Relaxed surfaces of Ir4Si5 (P21/m)

Miller indices refer to the conventional cell with roughly a = 5.9 Å, b = 3.7 Å, c = 12.5 Å, beta = 100.0°. A slab's termination, or an adsorbate's site, needn't be the most stable one. Unless it was free, the lattice is the bulk crystal's, which may come from another functional.

A (110) slab (32 Ir and 40 Si atoms), relaxed in r2SCAN:
72
Lattice="6.9331 0 0 -1.8587 12.2357 0 0 0 25.967" pbc="T T F"
Si 3.442 4.586 7.438
Si -0.013 5.359 7.621
Si 3.586 9.687 7.688
Si 4.852 1.135 7.754
Si -0.076 10.726 7.989
Ir 5.429 3.426 8.114
Ir 1.422 3.508 8.093
Ir 4.89 6.239 8.338
Ir 2.465 0.699 8.502
Ir 1.992 6.215 8.49
Ir 1.488 9.061 8.53
Ir 4.616 11.715 8.593
Ir 5.506 8.99 8.83
Si 0.078 1.755 8.964
Si 3.426 2.769 9.092
Si 2.282 11.331 9.157
Si -0.031 7.136 9.419
Si 3.448 7.854 9.498
Si 1.613 4.452 10.242
Si 5.106 5.16 10.395
Si 4.983 10.404 10.742
Si 2.959 0.88 10.803
Si 1.7 9.407 10.785
Ir -0.446 3.247 10.952
Ir 0.586 0.463 11.337
Ir 3.066 5.981 11.333
Ir 3.552 3.18 11.36
Ir 0.111 5.99 11.575
Ir -0.356 8.787 11.614
Ir 2.681 11.464 11.591
Ir 3.626 8.687 11.855
Si 5.149 1.537 12.135
Si 1.463 2.55 12.086
Si 0.31 11.06 12.219
Si 5.004 6.794 12.533
Si 1.59 7.546 12.683
Si -0.3 4.115 13.284
Si 3.22 4.867 13.434
Si 0.981 0.601 13.748
Si 3.075 10.124 13.832
Si -0.173 9.111 13.881
Ir 4.597 2.974 14.112
Ir 5.543 0.197 14.376
Ir 1.646 2.874 14.353
Ir 1.179 5.671 14.392
Ir 5.157 5.68 14.634
Ir 4.671 8.481 14.607
Ir 0.704 11.198 14.63
Ir 1.736 8.414 15.015
Si 3.24 1.257 15.225
Si 6.523 2.254 15.182
Si 5.264 10.781 15.164
Si 3.117 6.5 15.572
Si -0.323 7.209 15.725
Si 4.775 3.807 16.469
Si 1.321 4.525 16.548
Si 5.941 0.33 16.81
Si 4.797 8.892 16.875
Si 1.212 9.906 17.003
Ir 2.717 2.671 17.137
Ir -0.198 2.6 17.437
Ir 1.749 12.182 17.374
Ir -0.701 5.445 17.477
Ir -1.175 10.962 17.465
Ir 3.334 5.422 17.629
Ir -0.132 8.153 17.874
Ir 2.795 8.235 17.853
Si 1.366 0.935 17.978
Si 3.371 10.526 18.213
Si 4.637 1.974 18.279
Si 1.303 6.302 18.346
Si 4.781 7.074 18.529

A (10-1) slab (16 Ir and 20 Si atoms), relaxed in r2SCAN:
36
Lattice="3.6219 0 0 0 12.7415 0 0 0 25.2417" pbc="T T F"
Si 2.716 5.936 7.316
Ir 0.905 4.047 7.433
Si 0.905 1.569 7.743
Si 2.716 3.134 8.465
Ir 0.905 6.649 8.541
Ir 0.905 9.505 8.864
Si 2.716 11.203 8.852
Ir 2.716 0.833 9.126
Si 2.716 8.111 9.611
Si 0.905 4.616 9.849
Si 0.905 1.498 10.839
Ir 2.716 3.238 10.797
Ir 0.905 11.818 10.812
Ir 2.716 6.047 10.9
Si 0.905 9.447 11.128
Ir 2.716 8.537 12.208
Si 2.716 10.993 12.191
Si 0.905 6.505 12.401
Si 2.716 4.505 12.84
Ir 0.905 2.473 13.034
Si 0.905 0.017 13.051
Si 2.716 1.563 14.113
Ir 0.905 4.963 14.342
Ir 0.905 7.772 14.445
Si 2.716 9.512 14.403
Ir 2.716 11.933 14.43
Si 2.716 6.394 15.393
Si 0.905 2.899 15.631
Ir 0.905 10.177 16.116
Ir 2.716 1.505 16.378
Si 0.905 12.548 16.389
Ir 2.716 4.361 16.701
Si 0.905 7.876 16.777
Si 2.716 9.441 17.499
Ir 2.716 6.963 17.808
Si 0.905 5.073 17.926

A (100) slab (16 Ir and 20 Si atoms), relaxed in r2SCAN:
36
Lattice="3.6219 0 0 0 12.3761 0 0 0 26.3037" pbc="T T F"
Si 2.716 10.72 7.594
Ir 0.905 9.154 8.019
Si 2.716 5.328 8.17
Ir 0.905 11.999 8.845
Ir 0.905 6.492 8.972
Ir 0.905 3.698 9.084
Si 2.716 8.227 9.339
Si 0.905 10.073 10.114
Si 0.905 1.519 10.243
Si 2.716 3.282 10.422
Si 2.716 11.966 10.444
Si 0.905 5.204 11.029
Ir 2.716 6.937 11.382
Ir 2.716 9.754 11.476
Ir 2.716 1.461 11.979
Ir 2.716 4.354 12.493
Si 0.905 8.04 12.524
Si 2.716 11.627 13.028
Si 0.905 2.832 13.276
Si 2.716 6.419 13.78
Ir 0.905 10.105 13.81
Ir 0.905 0.622 14.325
Ir 0.905 4.704 14.827
Ir 0.905 7.522 14.922
Si 2.716 9.255 15.274
Si 0.905 2.492 15.859
Si 0.905 11.176 15.882
Si 2.716 0.564 16.061
Si 2.716 4.386 16.19
Si 0.905 6.232 16.965
Ir 2.716 10.761 17.22
Ir 2.716 7.966 17.332
Ir 2.716 2.459 17.459
Si 0.905 9.13 18.134
Ir 2.716 5.304 18.285
Si 0.905 3.739 18.71

A (001) slab (8 Ir and 10 Si atoms), relaxed in r2SCAN with the first 8 atoms held:
18
Lattice="3.6219 0 0 0 5.9119 0 0 0 25.7272" pbc="T T F"
Si 0.905 0.612 10.619
Ir 0.905 2.858 11.536
Ir 2.716 5.233 11.515
Si 2.716 1.568 12.432
Si 0.905 4.597 13.196
Ir 0.905 2.33 14.334
Ir 2.716 5.891 14.287
Si 2.716 3.637 14.88
Si 2.716 1.699 7.354
Si 0.905 4.516 8.132
Ir 0.905 2.24 8.743
Ir 2.716 5.768 8.775
Si 2.716 3.535 9.836
Si 0.905 0.426 15.926
Si 0.905 3.115 16.655
Ir 2.716 4.628 16.989
Ir 0.905 1.289 18.098
Si 2.716 2.703 18.458
